Relaxed structures from a DFT study of the recoil ejection of CuF from the surface of initially bare Cu(111), then modified (added F: 4.6 per nm²)

They can include metastable forms, forms that only their symmetry keeps from distorting, and reference structures, such as a clean host or a free molecule. Many lattices were held, and may come from another functional. Learned potentials proposed many of the starting structures, and made any amorphous part.

A slab (60 Cu and 3 F atoms), relaxed in r2SCAN with the first 24 atoms held:
63
Lattice="8.7209 0 0 -4.3605 7.5525 0 0 0 23.6" pbc="T T F"
Cu 2.907 0 2
Cu 7.267 0 2
Cu 0.727 1.259 2
Cu 5.087 1.259 2
Cu -1.454 2.518 2
Cu 2.907 2.518 2
Cu 0.727 3.776 2
Cu 5.087 3.776 2
Cu -1.454 5.035 2
Cu 2.907 5.035 2
Cu -3.634 6.294 2
Cu 0.727 6.294 2
Cu 1.454 0 4.055
Cu 5.814 0 4.055
Cu -0.727 1.259 4.055
Cu 3.634 1.259 4.055
Cu 1.453 2.518 4.055
Cu 5.814 2.518 4.055
Cu -0.727 3.776 4.055
Cu 3.634 3.776 4.055
Cu -2.907 5.035 4.055
Cu 1.453 5.035 4.055
Cu -0.727 6.294 4.055
Cu 3.634 6.294 4.055
Cu 2.173 1.253 6.147
Cu 2.176 3.766 6.133
Cu 4.368 5.031 6.142
Cu 4.356 0 6.167
Cu 6.538 1.259 6.171
Cu -0.002 2.51 6.177
Cu 4.358 2.518 6.181
Cu -2.174 3.774 6.155
Cu -0.001 5.036 6.169
Cu -2.177 6.291 6.178
Cu 2.175 6.3 6.169
Cu 4.357 7.548 6.15
Cu 0.722 3.763 8.238
Cu 2.907 5.024 8.168
Cu -3.628 6.291 8.241
Cu 2.908 0.002 8.262
Cu 7.266 0.008 8.257
Cu 0.724 1.244 8.265
Cu 5.085 1.255 8.251
Cu 2.888 2.497 8.254
Cu 7.262 2.513 8.261
Cu 5.1 3.775 8.255
Cu -1.451 5.026 8.264
Cu 0.715 6.299 8.256
Cu 3.612 3.783 10.229
Cu 1.472 5.022 10.229
Cu 3.616 6.256 10.232
Cu 7.97 1.178 10.313
Cu 3.617 1.259 10.314
Cu 1.49 2.518 10.325
Cu 5.81 2.522 10.315
Cu -0.733 3.777 10.309
Cu 5.766 4.972 10.319
Cu -0.676 6.248 10.316
Cu 1.476 7.489 10.327
Cu -2.921 7.551 10.311
F -0.036 2.482 11.742
F -2.153 6.288 11.737
F 5.073 1.248 11.767
